Relaxed structures: Pn-3m Cu2O(110) on P4/nmm PbClF(001)

2 cells of Cu2O(110) on 3 of PbClF(001), with [001] along [100]; the film is strained by +2.3% and −3.6% in the plane and +1.1% along its normal. The learned potential PET-MAD placed the film on the substrate, for up to three pairs of terminations. DFT then relaxed up to 6 Å on each side of the interface, with the rest of the substrate held and the rest of the film rigid, and the same atoms of each slab alone.

The interface (18 Cl, 64 Cu, 18 F, 32 O and 18 Pb atoms), relaxed in r2SCAN+rVV10:
150
Lattice="4.0876 0 0 0 12.2628 0 0 0 57.6" pbc="T T F"
Cl 2.05 0.005 6.688
Cl 2.05 4.093 6.688
Cl 2.05 8.18 6.688
Pb 4.081 2.035 7.773
Pb 4.081 6.123 7.773
Pb 4.081 10.211 7.773
F 0.001 0.006 9.27
F 2.046 2.047 9.266
F 0.001 4.093 9.27
F 2.046 6.135 9.266
F 0.001 8.181 9.27
F 2.046 10.223 9.266
Pb 2.044 0.002 10.751
Pb 2.044 4.089 10.751
Pb 2.044 8.177 10.751
Cl 0 2.044 11.819
Cl 0 6.131 11.819
Cl 0 10.219 11.819
Cl 2.044 0 13.96
Cl 2.044 4.088 13.96
Cl 2.044 8.175 13.96
Pb 0 2.044 15.005
Pb 0 6.131 15.005
Pb 0 10.219 15.005
F 0 0 16.486
F 2.044 2.044 16.486
F 0 4.088 16.486
F 2.044 6.131 16.486
F 0 8.175 16.486
F 2.044 10.219 16.486
Pb 2.044 0 17.968
Pb 2.044 4.088 17.968
Pb 2.044 8.175 17.968
Cl 0 2.044 19.013
Cl 0 6.131 19.013
Cl 0 10.219 19.013
Cl 2.044 0 21.154
Cl 2.044 4.088 21.154
Cl 2.044 8.175 21.154
Pb 0.005 2.053 22.219
Pb 0.002 6.127 22.196
Pb 0.003 10.208 22.21
F 2.051 6.12 23.635
F 4.079 8.198 23.648
F 2.039 1.986 23.73
F 4.084 4.06 23.663
F 2.037 10.275 23.722
F 0.004 12.26 23.774
Pb 2.054 4.158 25.189
Pb 2.048 8.107 25.172
Pb 2.102 12.258 25.176
Cl 0.025 6.133 26.048
Cl 0 2.09 26.204
Cl 4.082 10.146 26.211
Cu 3.015 2.74 27.988
Cu 3.012 9.396 27.963
O 3.583 6.029 29.015
O 3.712 12.157 28.993
O 1.549 3.004 29.091
O 1.56 9.053 29.06
Cu 0.516 4.539 29.164
Cu 0.515 7.525 29.151
Cu 0.635 1.385 29.29
Cu 0.648 10.671 29.296
Cu 2.7 12.155 30.506
Cu 2.596 3.002 30.622
Cu 2.635 6.029 30.551
Cu 2.599 9.038 30.598
Cu 0.664 1.416 32.077
O 3.723 2.941 32.079
Cu 0.632 4.486 32.104
O 1.63 6.026 32.093
Cu 0.626 7.562 32.096
O 3.71 9.101 32.069
Cu 0.658 10.621 32.07
O 1.685 12.148 32.053
Cu 2.687 2.955 33.583
Cu 2.687 6.021 33.582
Cu 2.687 9.086 33.583
Cu 2.687 12.152 33.582
Cu 0.645 1.419 35.1
O 1.653 2.955 35.099
Cu 0.644 4.49 35.098
O 3.72 6.021 35.099
Cu 0.645 7.551 35.1
O 1.653 9.087 35.099
Cu 0.644 10.621 35.098
O 3.72 12.152 35.099
Cu 2.687 2.955 36.615
Cu 2.687 6.021 36.615
Cu 2.687 9.087 36.615
Cu 2.687 12.152 36.615
Cu 0.644 1.425 38.13
O 3.72 2.955 38.131
Cu 0.645 4.485 38.132
O 1.653 6.021 38.131
Cu 0.644 7.556 38.13
O 3.72 9.086 38.131
Cu 0.645 10.617 38.132
O 1.653 12.152 38.131
Cu 2.687 2.955 39.648
Cu 2.687 6.021 39.647
Cu 2.687 9.086 39.648
Cu 2.687 12.152 39.647
Cu 0.645 1.419 41.164
O 1.653 2.955 41.163
Cu 0.644 4.49 41.163
O 3.72 6.021 41.163
Cu 0.645 7.551 41.164
O 1.653 9.087 41.163
Cu 0.644 10.621 41.163
O 3.72 12.152 41.163
Cu 2.687 2.955 42.679
Cu 2.687 6.021 42.68
Cu 2.687 9.087 42.679
Cu 2.687 12.152 42.68
Cu 0.644 1.425 44.195
O 3.72 2.955 44.196
Cu 0.645 4.485 44.196
O 1.653 6.021 44.196
Cu 0.644 7.556 44.195
O 3.72 9.086 44.196
Cu 0.645 10.617 44.196
O 1.653 12.152 44.196
Cu 2.687 2.955 45.712
Cu 2.687 6.021 45.711
Cu 2.687 9.086 45.712
Cu 2.687 12.152 45.711
Cu 0.674 1.413 47.223
O 1.678 2.961 47.228
Cu 0.67 4.506 47.219
O 3.714 6.027 47.212
Cu 0.674 7.544 47.223
O 1.678 9.092 47.228
Cu 0.67 10.638 47.219
O 3.714 12.158 47.212
Cu 2.52 6.019 48.628
Cu 2.52 12.15 48.628
Cu 2.797 2.959 48.707
Cu 2.797 9.091 48.707
Cu 0.916 1.547 50.044
Cu 0.916 7.679 50.044
Cu 0.913 4.37 50.05
Cu 0.913 10.502 50.05
O 3.89 2.958 50.157
O 3.89 9.089 50.157
O 1.724 6.023 50.362
O 1.724 12.155 50.362
Cu 3.548 6.024 50.879
Cu 3.548 12.155 50.879

The strained slab of Pn-3m Cu2O(110) alone (64 Cu and 32 O atoms), relaxed in r2SCAN+rVV10:
96
Lattice="4.0876 0 0 0 12.2628 0 0 0 35.84" pbc="T T F"
Cu 3.515 2.949 6.71
Cu 3.516 9.081 6.71
O 1.682 2.948 7.157
O 1.681 9.081 7.15
O 3.876 6.014 7.423
O 3.875 12.146 7.426
Cu 0.899 1.297 7.519
Cu 0.899 4.6 7.518
Cu 0.9 7.428 7.515
Cu 0.9 10.733 7.517
Cu 2.468 2.948 8.924
Cu 2.798 6.016 8.886
Cu 2.462 9.078 8.919
Cu 2.797 12.145 8.888
Cu 0.637 1.427 10.35
O 3.678 2.95 10.338
Cu 0.638 4.472 10.349
O 1.653 6.016 10.345
Cu 0.635 7.559 10.346
O 3.673 9.079 10.335
Cu 0.634 10.6 10.347
O 1.651 12.144 10.346
Cu 2.671 2.946 11.86
Cu 2.671 6.012 11.859
Cu 2.671 9.078 11.86
Cu 2.671 12.144 11.859
Cu 0.63 1.411 13.376
O 1.637 2.947 13.376
Cu 0.628 4.482 13.375
O 3.704 6.012 13.376
Cu 0.63 7.542 13.376
O 1.637 9.078 13.376
Cu 0.628 10.613 13.375
O 3.704 12.144 13.376
Cu 2.671 2.947 14.891
Cu 2.671 6.012 14.892
Cu 2.671 9.078 14.891
Cu 2.671 12.143 14.892
Cu 0.628 1.416 16.407
O 3.704 2.947 16.408
Cu 0.63 4.477 16.408
O 1.637 6.012 16.408
Cu 0.628 7.547 16.407
O 3.704 9.078 16.408
Cu 0.63 10.608 16.408
O 1.637 12.144 16.408
Cu 2.671 2.946 17.924
Cu 2.671 6.012 17.923
Cu 2.671 9.078 17.924
Cu 2.671 12.144 17.923
Cu 0.63 1.411 19.441
O 1.637 2.947 19.44
Cu 0.628 4.482 19.439
O 3.704 6.012 19.44
Cu 0.63 7.542 19.441
O 1.637 9.078 19.44
Cu 0.628 10.613 19.439
O 3.704 12.144 19.44
Cu 2.671 2.947 20.956
Cu 2.671 6.012 20.957
Cu 2.671 9.078 20.956
Cu 2.671 12.143 20.957
Cu 0.628 1.416 22.471
O 3.704 2.947 22.472
Cu 0.63 4.477 22.473
O 1.637 6.012 22.472
Cu 0.628 7.547 22.471
O 3.704 9.078 22.472
Cu 0.63 10.608 22.473
O 1.637 12.144 22.472
Cu 2.671 2.946 23.989
Cu 2.671 6.012 23.988
Cu 2.671 9.078 23.989
Cu 2.671 12.144 23.988
Cu 0.658 1.404 25.5
O 1.662 2.952 25.505
Cu 0.654 4.498 25.496
O 3.699 6.018 25.489
Cu 0.658 7.536 25.5
O 1.662 9.084 25.505
Cu 0.654 10.629 25.496
O 3.699 12.15 25.489
Cu 2.504 6.011 26.904
Cu 2.504 12.142 26.904
Cu 2.781 2.951 26.984
Cu 2.781 9.082 26.984
Cu 0.9 1.539 28.321
Cu 0.897 4.362 28.327
Cu 0.9 7.67 28.321
Cu 0.897 10.493 28.327
O 3.874 2.95 28.433
O 3.874 9.081 28.433
O 1.708 6.015 28.639
O 1.708 12.146 28.639
Cu 3.532 6.015 29.155
Cu 3.532 12.146 29.155
